Relaxed surfaces of Ir3Si (I4/mcm)

Miller indices refer to the conventional cell with roughly a = 5.3 Å, c = 8.0 Å. A slab's termination, or an adsorbate's site, needn't be the most stable one. Unless it was free, the lattice is the bulk crystal's, which may come from another functional.

A (101) slab (21 Ir and 7 Si atoms), relaxed in r2SCAN:
28
Lattice="5.2443 0 0 -2.6221 4.7735 0 0 0 28.0449" pbc="T T F"
Ir 4.298 0.988 7.306
Si 0.169 3.092 7.398
Ir 2.581 3.041 7.523
Ir 1.624 0.454 7.689
Ir 0.962 4.303 9.38
Ir 0.013 1.715 9.639
Si 2.546 1.688 9.59
Ir -1.656 3.879 9.919
Ir 1.659 2.818 11.536
Si 0.002 0.239 11.826
Ir 2.596 0.234 11.822
Ir -0.967 2.423 12.119
Ir 0.951 1.368 13.745
Si -0.01 3.559 14.022
Ir 2.618 3.559 14.022
Ir 3.573 0.977 14.3
Ir -0.967 4.696 15.926
Ir -0.026 2.111 16.223
Si 2.625 2.106 16.219
Ir 1.659 4.301 16.509
Ir -1.656 3.24 18.126
Ir 2.635 0.63 18.406
Si -0.076 0.657 18.455
Ir 0.962 2.816 18.665
Ir -0.998 1.892 20.356
Ir 2.581 4.078 20.521
Si 0.169 4.027 20.647
Ir 1.676 1.357 20.739

A (101) slab with Si2 beyond the crystal's formula (30 Ir and 12 Si atoms), relaxed in r2SCAN:
42
Lattice="5.2443 0 0 0 9.5471 0 0 0 27.4666" pbc="T T F"
Si 2.965 1.815 7.598
Ir 1.661 2.992 9.125
Ir 4.232 7.661 9.205
Si 0.149 0.156 9.347
Ir 2.519 0.228 9.291
Si 2.756 5.089 9.261
Ir 5.18 4.987 9.412
Ir 4.289 2.339 9.51
Ir 1.604 7.224 9.637
Ir 0.929 1.442 11.268
Ir 3.556 6.158 11.282
Si 5.144 3.601 11.471
Ir 5.215 8.373 11.545
Ir 2.639 3.574 11.552
Si 2.574 8.321 11.58
Ir 3.56 0.976 11.781
Ir 0.94 5.763 11.824
Ir 4.268 4.708 13.449
Ir 1.631 9.5 13.449
Si 2.634 2.132 13.689
Ir 5.184 2.113 13.741
Ir 2.562 6.898 13.726
Si 0.011 6.879 13.777
Ir 1.645 4.303 14.018
Ir 4.253 9.059 14.018
Ir 3.562 3.249 15.643
Ir 0.938 8.036 15.685
Ir 2.593 0.639 15.922
Si 5.196 0.691 15.887
Ir 0.017 5.437 15.915
Si 2.522 5.411 15.995
Ir 0.934 2.854 16.185
Ir 3.551 7.569 16.199
Ir 4.226 1.788 17.83
Ir 1.667 6.672 17.957
Ir 2.558 4.024 18.054
Si 2.771 8.856 18.12
Si 0.134 3.922 18.206
Ir 5.141 8.783 18.175
Ir 1.61 1.351 18.261
Ir 4.283 6.019 18.342
Si 0.343 7.196 19.869

A (101) slab with IrSi5 beyond the crystal's formula (34 Ir and 16 Si atoms), relaxed in r2SCAN:
50
Lattice="5.4463 0 0 -0.3966 9.1929 0 0 0 29.6577" pbc="T T F"
Si 2.634 1.166 7.584
Ir 4.311 1.74 9.089
Ir 1.5 2.316 9.287
Si 1.055 6.47 9.297
Si 4.951 8.866 9.316
Si 2.768 4.334 9.365
Ir 1.957 8.86 9.444
Ir 3.723 6.729 9.52
Ir 5.2 4.33 9.553
Ir 3.353 3.036 11.299
Ir 0.336 7.704 11.29
Ir 1.637 5.241 11.402
Ir 4.313 0.52 11.507
Si 0.262 3.016 11.537
Si 2.742 7.54 11.561
Ir 1.597 1.001 11.769
Ir 4.337 5.492 11.85
Ir 1.698 3.182 13.438
Ir 4.178 7.753 13.461
Si 3.07 1.24 13.706
Ir 1.452 8.191 13.732
Ir 4.422 3.591 13.776
Si 0.209 5.862 13.806
Ir 0.011 1.077 13.968
Ir 2.594 5.655 13.998
Ir 0.782 4.47 15.689
Ir 3.249 9.085 15.659
Ir 1.817 1.957 15.881
Ir 4.391 6.549 15.926
Si 0.187 8.878 15.852
Si 3.169 4.308 15.952
Ir 4.541 2.365 16.219
Ir 1.664 6.987 16.197
Ir 1.902 0.056 17.808
Ir 4.643 4.547 17.888
Si 0.531 2.532 18.121
Si 3.1 7.201 18.096
Ir 1.926 5.027 18.151
Ir 4.602 0.307 18.256
Ir 2.887 2.512 18.359
Ir 0.061 7.037 18.367
Ir 1.039 1.218 20.105
Ir 2.12 8.011 20.138
Ir 3.886 5.881 20.214
Si 3.471 1.213 20.292
Si 0.892 5.875 20.342
Ir 4.739 3.231 20.371
Si 4.788 8.271 20.36
Ir 1.928 3.808 20.569
Si 3.605 4.381 22.074

A (101) slab with Si2 beyond the crystal's formula (18 Ir and 8 Si atoms), relaxed in r2SCAN:
26
Lattice="5.2443 0 0 -2.6221 4.7735 0 0 0 29.6577" pbc="T T F"
Si 4.832 0.45 7.608
Ir 0.939 1.578 9.123
Si -0.181 3.624 9.286
Ir 2.676 3.61 9.27
Ir 3.54 1.003 9.556
Ir -0.978 4.736 11.26
Ir -0.053 2.128 11.55
Si 2.645 2.104 11.601
Ir 1.646 4.289 11.773
Ir -1.668 3.31 13.466
Si -0.066 0.706 13.69
Ir 2.656 0.689 13.72
Ir 0.958 2.865 14.005
Ir -0.958 1.825 15.653
Ir 2.589 4.001 15.937
Si 0.066 3.984 15.968
Ir 1.668 1.38 16.192
Ir 3.598 0.402 17.885
Ir 0.053 2.562 18.108
Si 2.599 2.586 18.056
Ir -1.644 4.728 18.398
Ir 1.704 3.687 20.101
Si 0.181 1.067 20.371
Ir 2.568 1.081 20.388
Ir -0.939 3.112 20.535
Si 0.412 4.24 22.05

A (101) slab with Ir8 beyond the crystal's formula (38 Ir and 10 Si atoms), relaxed in r2SCAN:
48
Lattice="5.4463 0 0 -0.3966 9.1929 0 0 0 25.8538" pbc="T T F"
Ir 5.276 0.242 7.306
Ir 2.742 0.269 7.273
Ir 0.042 4.864 7.278
Si 2.434 4.832 7.392
Ir 1.096 2.454 7.543
Ir 3.568 7.037 7.517
Ir 3.793 2.73 7.684
Ir 0.848 7.309 7.719
Ir 1.307 0.339 9.423
Ir 3.835 4.96 9.368
Si -0.12 3.093 9.547
Ir 4.025 0.711 9.556
Ir 1.136 5.345 9.621
Si 2.416 7.651 9.564
Ir 2.288 2.846 9.962
Ir 4.807 7.425 9.981
Ir 0.3 1.73 11.486
Ir 2.838 6.324 11.509
Si 2.693 1.476 11.88
Ir 3.987 3.798 11.856
Si -0.231 6.052 11.89
Ir 1.063 8.411 11.87
Ir 1.262 4.188 12.11
Ir 3.774 8.795 12.102
Ir 1.263 6.392 13.744
Ir 4.197 1.784 13.752
Ir 1.462 2.169 13.984
Si 2.756 4.528 13.964
Ir 3.984 6.782 13.997
Si -0.168 9.104 13.974
Ir 5.133 4.256 14.345
Ir 2.224 8.85 14.368
Ir 3.164 3.155 15.873
Ir 0.237 7.734 15.892
Ir 1.389 5.235 16.233
Ir 4.343 0.676 16.297
Si 0.109 2.928 16.29
Si 2.645 7.487 16.307
Ir 1.614 1.048 16.431
Ir 4.136 5.62 16.486
Ir 1.677 3.271 18.135
Ir 4.178 7.85 18.17
Ir 4.403 3.543 18.337
Ir 1.429 8.126 18.311
Ir 3.092 1.145 18.548
Si 0.091 5.748 18.462
Ir 0.18 1.117 18.58
Ir 2.483 5.716 18.576

A (101) slab with IrSi3 beyond the crystal's formula (19 Ir and 9 Si atoms), relaxed in r2SCAN:
28
Lattice="5.2443 0 0 -2.6221 4.7735 0 0 0 28.0449" pbc="T T F"
Si 4.315 0.684 7.396
Si 0.097 3.034 7.503
Ir 2.575 3.107 7.487
Ir 1.725 0.512 7.633
Ir 0.934 4.311 9.42
Ir -0.006 1.704 9.56
Si 2.533 1.72 9.607
Ir -1.661 3.922 9.891
Ir 1.665 2.829 11.554
Ir 2.586 0.232 11.835
Si 0.029 0.215 11.862
Ir -0.956 2.394 12.083
Ir 0.959 1.394 13.753
Si -0.066 3.559 14.022
Ir 2.645 3.559 14.022
Ir 3.581 0.952 14.292
Ir -0.956 4.725 15.962
Ir -0.036 2.113 16.21
Si 2.651 2.13 16.183
Ir 1.665 4.289 16.491
Ir -1.661 3.197 18.154
Si -0.089 0.625 18.438
Ir 2.616 0.641 18.485
Ir 0.934 2.807 18.625
Ir -0.898 1.833 20.411
Si 0.097 4.085 20.542
Si 1.693 1.662 20.649
Ir 2.575 4.012 20.558
